Relaxed structures: amorphous Sb6Te67Se27

A learned potential made each cell by melting and quenching, and DFT then relaxed it at 0 K.

A cell of the glass, with its volume free (6 Sb, 27 Se and 67 Te atoms), relaxed in r2SCAN+rVV10:
100
Lattice="15.0921 0 0 0 15.0921 0 0 0 15.0921" pbc="T T T"
Te 4.151 5.807 0.014
Te 3.832 9.459 0.055
Te 10.933 12.992 0.076
Te 8.48 6.749 0.363
Te 1.184 2.248 0.519
Te 0.666 13.406 0.673
Te 6.952 14.006 0.734
Te 4.061 3.123 0.9
Se 6.199 9.789 0.858
Te 13.439 1.355 1.039
Se 9.741 1.782 1.145
Te 14.965 5.799 1.09
Te 9.626 10.559 1.118
Se 13.263 9.432 1.437
Te 2.439 0.186 1.868
Te 8.151 3.812 1.977
Te 6.227 6.276 2.027
Se 1.539 7.385 2.234
Se 6.385 11.606 2.433
Te 11.204 6.867 2.475
Te 12.317 13.218 2.683
Te 3.774 12.025 2.917
Te 0.728 12.017 3.148
Te 14.518 4.139 3.4
Se 3.069 4.196 3.431
Te 11.683 4.362 3.436
Te 8.287 0.198 3.523
Te 14.781 8.649 3.49
Te 6.419 2.314 3.594
Te 9.863 12.467 3.683
Se 4.189 8.488 4.253
Te 11.515 8.642 4.622
Te 2.469 1.997 4.651
Te 0.02 14.117 4.883
Te 11.397 1.129 5.105
Se 6.781 14.066 5.307
Te 3.554 10.767 5.394
Te 7.62 7.874 5.532
Te 6.661 5.354 5.95
Sb 3.194 6.784 5.99
Te 2.491 14.201 6.148
Te 9.796 3.195 6.221
Te 0.501 7.696 6.432
Te 9.89 11.491 6.376
Te 13.717 1.856 6.541
Te 14.319 5.094 6.484
Te 10.14 7.293 6.589
Te 4.231 2.984 6.66
Sb 8.851 14.289 6.97
Te 13.2 11.508 7.346
Se 7.996 1.959 7.574
Se 4.082 8.571 7.688
Te 5.659 12.179 7.709
Se 0.546 11.09 8.058
Te 4.73 1.05 8.432
Se 1.049 2.857 8.521
Se 6.168 5.432 8.513
Se 12.846 5.589 8.693
Te 1.264 13.528 8.744
Sb 11.728 2.846 8.783
Se 1.893 5.199 9.083
Se 7.155 9.236 9.118
Se 7.498 13.46 9.079
Se 10.553 0.274 9.419
Te 9.379 10.614 9.398
Te 8.213 6.781 9.45
Se 2.661 8.238 9.568
Se 12.3 11.751 9.741
Te 3.799 12.072 9.726
Te 2.283 1.302 10.033
Te 10.954 8.38 10.087
Se 9.802 4.293 10.263
Sb 7.676 2.843 10.367
Te 12.729 14.248 10.362
Se 13.355 2.413 11.001
Te 3.411 4.59 11.013
Sb 14.217 5.295 11.029
Te 14.726 8.275 11.206
Te 4.425 7.557 11.307
Te 5.482 10.21 11.495
Te 0.419 12.701 11.608
Te 9.069 0.721 12.021
Se 6.677 4.339 12.447
Se 12.222 5.679 12.611
Te 11.946 9.356 12.554
Te 9.226 12.627 12.589
Sb 11.599 3.032 12.856
Te 7.578 6.728 12.853
Te 0.887 15.073 12.952
Se 3.538 14.719 13.118
Te 4.674 1.905 13.249
Se 3.595 11.079 13.197
Te 1.724 5.02 13.26
Te 6.554 12.778 13.404
Te 9.274 9.836 13.485
Te 12.667 0.085 13.744
Te 0.753 8.018 13.735
Te 7.759 1.441 14.514
Te 14.53 10.519 14.645
Se 13.12 3.65 14.926

A cell of the glass, with its volume free (6 Sb, 27 Se and 67 Te atoms), relaxed in r2SCAN+rVV10:
100
Lattice="15.0859 0 0 0 15.0859 0 0 0 15.0859" pbc="T T T"
Se 8.235 7.936 0.091
Te 6.685 10.826 0.141
Te 10.549 1.826 0.39
Te 1.173 5.491 0.562
Se 10.434 12.516 0.613
Te 14.18 1.187 0.799
Te 6.032 13.365 1.143
Te 1.927 8.64 1.191
Te 12.354 10.715 1.357
Se 12.777 3.459 1.776
Te 6.19 7.059 1.761
Te 3.231 11.033 1.777
Se 13.955 12.681 2.014
Te 2.98 2.06 2.169
Te 13.545 6.5 2.172
Sb 5.592 3.313 2.342
Se 1.996 4.367 2.807
Te 14.55 9.049 2.787
Te 8.986 12.835 2.792
Se 0.169 0.268 2.928
Se 6.97 1.177 3.003
Te 10.477 6.012 3.313
Se 11.47 0.009 3.42
Sb 9.386 2.25 3.646
Te 8.286 8.692 3.737
Se 8.243 4.745 3.876
Te 3.948 7.146 3.863
Se 11.912 3.9 3.997
Te 4.615 9.793 4.201
Te 3.889 14.705 4.151
Te 11.087 12.691 4.601
Sb 1.012 11.388 4.732
Te 13.309 1.039 4.867
Se 4.913 3.72 4.898
Se 5.741 13.027 4.985
Te 14.497 5.498 5.407
Te 10.105 9.851 5.588
Se 1.149 13.867 5.584
Sb 5.584 1.376 5.676
Sb 7.04 6.787 5.67
Te 12.342 7.399 5.998
Se 9.049 1.351 6.109
Se 2.99 10.384 6.121
Te 1.577 2.595 6.167
Te 13.722 13.491 6.438
Se 14.274 10.85 6.516
Te 1.298 6.926 6.702
Te 11.393 1.426 7.118
Te 8.035 11.055 7.065
Te 10.716 5.116 7.437
Te 5.168 12.972 7.522
Se 8.807 6.861 7.623
Te 5.902 8.65 7.582
Te 3.868 2.026 7.987
Te 4.498 6.16 8.015
Te 14.864 1.81 8.072
Sb 7.373 3.655 8.222
Te 13.223 8.441 8.402
Se 7.196 14.202 8.52
Se 1.215 5.509 8.985
Te 11.585 12.372 8.977
Te 14.08 4.428 9.144
Te 2.686 9.139 9.406
Te 9.71 10.382 9.417
Se 9.605 3.698 9.452
Te 6.303 1.321 9.62
Te 1.571 11.605 9.769
Te 1.526 0.455 9.919
Se 5.941 5.177 9.903
Te 11.609 6.894 10.128
Te 10.346 14.69 10.215
Te 3.785 13.086 10.629
Te 6.833 8.236 10.859
Te 7.055 11.028 11.099
Te 14.39 14.491 11.263
Te 13.667 10.706 11.352
Se 9.188 1.857 11.687
Te 2.963 7.585 11.71
Se 3.912 2.271 11.887
Te 11.365 9.175 11.889
Se 0.274 3.339 12.157
Se 4.738 11.519 12.423
Te 13.368 1.759 12.468
Te 0.383 7.236 12.657
Te 11.296 13.928 12.704
Te 5.896 3.557 12.829
Te 8.58 7.167 12.777
Te 11.578 5.088 13.521
Te 0.074 9.825 13.557
Te 8.783 11.539 13.564
Te 8.805 0.364 13.664
Te 2.07 2.349 13.751
Te 2.368 12.625 14.194
Se 3.463 5.259 14.453
Te 4.272 14.713 14.577
Se 6.577 1.964 14.701
Te 12.445 7.382 14.739
Te 4.48 7.681 14.652
Te 9.289 4.182 14.8
Te 14.753 13.477 14.774

A cell of the glass, with its volume free (6 Sb, 27 Se and 67 Te atoms), relaxed in r2SCAN+rVV10:
100
Lattice="15.0079 0 0 0 15.0079 0 0 0 15.0079" pbc="T T T"
Se 10.161 14.212 0.034
Te 7.571 8.286 0.411
Te 4.354 13.104 0.368
Te 13.15 2.16 0.551
Se 1.786 3.924 0.566
Se 13.223 10.048 0.621
Se 0.741 13.515 0.636
Te 2.121 7.998 0.811
Te 6.066 1.252 0.869
Te 8.072 12.681 1.299
Te 14.591 4.171 1.917
Te 7.435 5.183 1.907
Te 10.445 2.976 2.041
Te 9.673 9.815 2.084
Se 13.254 0.203 2.208
Te 5.592 11.337 2.207
Se 3.858 1.994 2.32
Sb 13.71 8.105 2.277
Se 2.171 10.566 2.628
Sb 14.783 11.701 2.551
Se 5.103 5.627 2.716
Te 10.86 7.319 2.716
Te 10.764 14.875 2.994
Te 1.637 6.518 3.136
Te 2.501 0.028 3.264
Te 7.727 2.746 3.454
Se 11.794 4.329 3.987
Te 11.703 12.35 3.997
Se 13.943 9.557 4.38
Te 2.633 3.799 4.633
Te 8.607 6.813 4.553
Te 5.479 13.013 4.635
Te 8.366 9.872 4.728
Te 8.262 12.9 4.806
Se 0.726 12.973 4.759
Te 1.802 9.021 4.91
Te 4.753 9.072 4.857
Te 5.544 6.444 5.22
Te 12.805 2.403 5.345
Se 10.728 1.016 5.423
Te 1.842 1.328 5.686
Se 7.255 3.757 5.653
Te 0.401 5.024 5.826
Te 13.543 13.711 5.947
Se 12.269 7.161 6.391
Te 5.213 0.363 6.765
Te 11.421 10.269 6.931
Se 2.134 11.114 6.878
Te 1.539 7.023 7.311
Te 9.883 6.632 7.381
Te 6.914 10.013 7.692
Se 7.519 0.744 7.765
Te 10.905 12.929 7.793
Te 10.3 3.661 7.916
Se 6.849 7.463 7.929
Se 13.726 10.421 7.887
Te 0.568 13.954 8.181
Te 5.12 4.094 8.288
Te 2.094 2.842 8.623
Se 10.81 1.058 8.697
Sb 13.532 7.483 8.694
Te 3.485 9.935 8.65
Se 13.445 4.742 9.132
Te 14.708 1.335 9.182
Te 3.865 0.302 9.328
Te 7.897 13.197 9.252
Te 12.592 12.577 10.03
Sb 6.26 2.127 10.073
Te 10.951 7.884 10.075
Te 8.651 4.094 10.212
Te 4.16 5.888 10.201
Te 8.36 10.513 10.196
Te 1.274 9.516 10.397
Te 5.381 13.169 10.504
Te 6.462 7.387 10.727
Te 0.329 4.649 10.851
Sb 9.999 1.097 11.13
Te 1.702 13.458 11.507
Sb 11.394 4.764 11.601
Se 11.161 13.754 11.847
Te 0.753 0.857 11.941
Te 12.587 9.374 11.895
Se 12.064 2.281 12.134
Se 2.68 8.252 12.117
Te 4.602 3.156 12.318
Se 14.629 11.976 12.446
Te 4.695 9.787 12.757
Se 13.731 5.342 12.888
Te 9.776 11.058 12.932
Te 7.601 4.27 13.227
Te 5.207 0.569 13.284
Te 5.965 6.647 13.562
Te 9.69 8.295 13.65
Te 7.255 12.036 13.66
Se 10.028 5.144 13.893
Te 13.872 7.917 13.915
Te 13.621 13.545 14.144
Se 1.953 5.816 14.223
Te 2.73 11.197 14.26
Te 8.942 1.402 14.741

A cell of the glass, with its volume free (6 Sb, 27 Se and 67 Te atoms), relaxed in r2SCAN+rVV10:
100
Lattice="15.1383 0 0 0 15.1383 0 0 0 15.1383" pbc="T T T"
Se 3.739 6.804 0.22
Se 7.091 7.307 0.267
Te 0.168 14.154 0.527
Te 6.345 0.793 0.588
Te 6.556 12.219 0.726
Te 9.153 13.044 0.668
Te 6.217 3.515 0.85
Te 10.615 2.145 0.922
Se 11.948 10.687 0.907
Te 1.977 10.852 0.915
Te 9.285 8.267 1.139
Se 14.492 5.778 1.259
Sb 5.153 8.712 1.337
Te 2.846 13.442 1.449
Sb 14.964 1.681 1.57
Se 2.141 2.706 1.759
Te 9.471 4.553 1.985
Te 8.474 0.286 2.329
Te 11.983 14.233 3.087
Te 1.008 8.104 3.176
Te 14.098 12.455 3.246
Te 7.481 9.97 3.428
Te 11.681 5.366 3.506
Se 4.754 7.449 3.645
Te 5.692 3.557 3.675
Te 9.457 11.87 3.847
Se 4.264 0.382 4.006
Te 6.816 6.024 4.091
Te 12.142 2.021 4.169
Te 5.18 11.55 4.151
Te 2.088 14.219 4.31
Se 1.645 10.292 4.379
Te 10.274 7.344 4.796
Te 2.55 4.294 4.892
Te 13.032 10.558 5.059
Te 14.599 7.301 5.346
Te 9.445 2.213 5.437
Te 14.98 4.527 5.484
Te 6.007 14.126 5.457
Te 3.625 10.191 6.121
Se 9.653 14.901 6.156
Se 13.312 1.363 6.343
Sb 12.135 14.149 6.414
Te 9.852 11.454 6.614
Se 1.547 0.013 6.799
Te 6.667 1.709 6.783
Te 3.586 5.778 6.99
Te 14.69 11.303 7.184
Te 11.822 7.436 7.324
Se 7.603 12.302 7.462
Te 7.529 8.025 7.632
Sb 3.793 14.996 7.982
Te 9.959 5.629 8.375
Te 5.98 10.104 8.429
Te 1.97 9.226 8.677
Te 0.81 3.974 8.842
Te 4.792 4.003 8.806
Se 12.171 14.167 9.041
Te 7.363 0.303 9.158
Te 10.358 1.897 9.194
Te 12.834 11.633 9.171
Se 3.975 12.603 9.241
Se 4.107 8.307 9.645
Sb 0.026 14.976 9.631
Te 12.048 4.046 9.666
Se 13.306 7.381 9.718
Se 1.92 11.593 9.827
Se 2.535 0.911 10.155
Te 8.766 7.449 10.26
Te 14.421 2.448 10.66
Te 2.782 4.765 10.724
Se 8.379 11.207 10.723
Te 7.442 4.461 11.063
Te 6.177 1.918 11.204
Te 11.828 8.817 11.191
Se 10.047 1.51 11.795
Te 10.392 12.491 11.815
Te 3.708 14.505 11.931
Se 15.052 13.967 12.019
Te 8.531 14.638 12.129
Te 12.694 15.066 12.284
Se 0.379 5.616 12.36
Te 7.53 9.48 12.419
Se 10.391 6.777 12.585
Te 1.168 8.078 12.624
Se 13.637 10.231 12.551
Te 3.865 7.469 12.834
Te 4.685 10.546 13.028
Te 4.195 3.441 13.351
Se 5.835 12.908 13.449
Te 9.057 4.589 13.474
Se 2.064 11.13 13.511
Te 11.936 3.682 13.888
Te 2.992 1.079 14.034
Se 14.7 2.671 14.26
Te 9.905 10.263 14.365
Te 12.68 6.408 14.607
Sb 1.2 4.671 14.863
Te 13.805 9.325 14.937
Te 12.352 14.809 15.036

A cell of the glass, with its volume free (6 Sb, 27 Se and 67 Te atoms), relaxed in r2SCAN+rVV10:
100
Lattice="15.141 0 0 0 15.141 0 0 0 15.141" pbc="T T T"
Te 6.011 3.497 0.22
Te 4.894 12.93 0.171
Se 2.928 8.327 0.731
Te 0.021 5.341 0.902
Se 6.939 14.443 0.876
Te 0.2 8.434 0.974
Se 12.502 8.556 1.043
Se 0.522 11.109 1.161
Te 2.786 5.142 1.351
Se 8.938 5.437 1.41
Te 12.064 2.92 1.536
Sb 12.779 11.519 1.53
Te 8.666 7.964 1.624
Te 9.81 11.778 1.654
Se 13.098 14.224 2.021
Te 8.965 1.324 2.331
Te 2.804 2.551 2.368
Te 1.085 14.369 2.412
Se 5.72 7.107 2.569
Te 6.296 2.439 2.742
Te 11.939 5.493 3.066
Te 3.852 14.308 3.122
Te 14.565 5.111 3.916
Sb 3.66 7.966 3.861
Te 10.137 8.579 3.862
Te 0.978 10.921 3.89
Se 4.209 10.514 4.25
Te 9.762 12.427 4.316
Te 6.746 11.097 4.388
Te 5.75 5.03 4.525
Te 13.802 9.536 4.504
Te 8.835 15.102 4.739
Te 10.438 4.099 5.046
Te 2.436 3.404 5.054
Te 12.046 1.823 5.232
Te 2.981 14.106 5.741
Te 8.815 7.018 5.757
Te 15.104 7.513 5.953
Se 4.528 6.792 6.102
Te 0.948 1.329 6.16
Te 5.15 2.656 6.167
Se 14.418 13.085 6.541
Se 7.867 2.464 6.679
Te 5.852 13.617 6.676
Sb 6.901 9.534 6.873
Te 1.443 11.423 6.872
Te 13.873 2.955 7
Te 12.432 11.735 7.07
Te 11.997 5.458 7.672
Te 10.622 8.169 7.668
Se 9.055 10.618 7.799
Se 8.407 13.692 7.756
Se 0.786 5.305 8.017
Te 0.38 9.286 8.237
Te 4.772 11.001 8.267
Te 6.938 5.415 8.416
Te 8.116 0.947 8.716
Te 3.728 8.46 8.965
Te 4.943 14.907 9.133
Te 11.84 0.284 9.168
Se 2.492 14.163 9.2
Te 3.609 2.84 9.39
Se 2.719 5.253 9.396
Te 6.431 7.89 9.533
Te 11.746 12.712 9.664
Te 13.824 5.716 9.796
Te 14.36 1.207 9.991
Te 10.491 3.476 9.991
Se 12.022 9.285 10.151
Te 14.823 12.256 10.317
Se 2.327 12.164 10.523
Te 7.539 4.3 10.937
Te 9.846 8.587 11.104
Te 8.339 11.094 11.127
Se 2.192 1.883 11.365
Se 11.399 5.42 11.358
Te 1.903 7.363 11.85
Te 10.431 1.466 12.011
Te 14.529 14.433 11.983
Se 5.249 5.046 12.098
Te 7.249 14.697 12.139
Se 1.169 9.717 12.51
Te 4.744 13.489 12.563
Te 5.129 9.22 12.69
Te 0.072 5.603 13.015
Te 2.439 3.364 13.474
Se 10.323 8.5 13.613
Te 7.336 10.813 13.646
Se 8.795 2.675 13.686
Sb 12.903 9.149 13.696
Sb 9.858 5.076 13.926
Te 5.757 6.778 13.894
Se 12.663 11.74 14.073
Te 8.694 13.66 14.314
Sb 2.897 10.386 14.383
Te 14.978 1.764 14.457
Se 12.284 4.224 14.479
Se 4.24 1.765 14.648
Te 1.326 14.63 14.817
Te 12.44 0.364 15.06

A cell of the glass, with its volume free (6 Sb, 27 Se and 67 Te atoms), relaxed in r2SCAN+rVV10:
100
Lattice="15.0731 0 0 0 15.0731 0 0 0 15.0731" pbc="T T T"
Se 7.887 14.711 0.057
Se 5.153 1.832 0.248
Te 0.006 9.188 0.45
Te 10.436 9.468 0.519
Te 8.881 12.345 0.466
Te 13.275 1.762 0.595
Te 4.884 13.255 0.818
Te 14.692 4.219 0.963
Se 1.533 7.173 1.073
Te 6.391 10.921 1.09
Te 2.54 11.791 1.065
Te 11.804 13.402 1.196
Te 0.225 0.075 1.428
Se 5.551 5.37 1.53
Te 8.218 8.247 1.556
Se 8.458 2.622 1.672
Te 9.247 5.148 2.054
Se 1.626 3.414 2.247
Sb 5.973 3.005 2.535
Sb 2.721 8.71 2.885
Te 11.891 9.626 2.913
Te 10.985 1.087 3.178
Te 7.107 14.481 3.344
Se 13.302 6.367 3.429
Sb 5.872 6.867 3.685
Se 0.486 9.546 3.797
Te 2.956 15.032 3.767
Te 11.572 4.571 3.852
Te 12.13 12.333 3.927
Te 8.188 11.724 4.021
Te 1.712 12.445 3.991
Te 13.332 0.14 4.384
Se 3.39 6.684 4.557
Te 9.485 9.073 4.84
Te 0.605 4.677 4.974
Te 7.112 4.752 5.081
Te 9.171 0.465 5.32
Te 5.203 14.829 5.418
Te 13.508 8.048 5.554
Te 4.43 10.878 5.751
Te 13.376 2.793 5.878
Se 2.418 3.228 5.983
Sb 1.174 0.707 6.404
Se 7.457 8.306 6.492
Te 8.259 12.661 6.643
Se 0.797 12.884 6.606
Se 11.452 7.043 6.776
Te 2.993 8.77 6.876
Te 11.698 11.455 7.025
Te 5.17 4.612 7.247
Te 11.158 1.48 7.446
Te 0.433 6.299 7.471
Te 6.577 10.426 7.608
Se 10.166 3.895 7.715
Se 3.33 0.441 7.8
Te 12.51 4.982 7.987
Te 13.035 13.81 8.099
Te 13.832 10.085 8.328
Sb 3.038 12.892 8.266
Te 2.227 4.51 8.844
Te 14.699 1.308 8.886
Se 6.997 4.072 8.926
Te 1.976 10.012 9.231
Te 6.51 1.496 9.317
Se 5.836 13.448 9.354
Te 9.388 9.759 9.544
Se 8.838 0.613 9.668
Se 13.028 8.178 9.832
Te 8.756 7.08 9.965
Se 11.422 13.547 10.144
Se 1.654 13.169 10.53
Te 1.448 6.637 10.563
Te 4.372 9.645 10.643
Te 1.379 0.577 10.919
Te 11.207 2.692 11.089
Te 6.05 6.361 11.41
Te 3.52 3.209 11.717
Se 13.573 3.145 11.91
Te 5.847 13.276 11.873
Te 9.356 11.004 12.002
Te 12.627 14.71 12.082
Te 12.805 9.016 12.241
Te 5.935 1.812 12.276
Se 6.834 10.946 12.402
Te 8.524 0.002 12.535
Te 7.946 4.277 12.455
Te 13.237 5.619 12.547
Te 9.923 6.498 12.621
Se 0.263 9.332 12.947
Te 0.947 5.368 13.023
Se 4.088 5.438 13.019
Te 14.349 12.833 13.012
Te 3.487 10.333 13.224
Te 10.043 2.274 13.58
Te 7.139 7.826 13.823
Se 1.722 0.459 14.464
Te 4.416 8.075 14.583
Se 12.872 11.605 14.743
Sb 2.774 2.83 14.886
Te 11.394 5.379 15.008
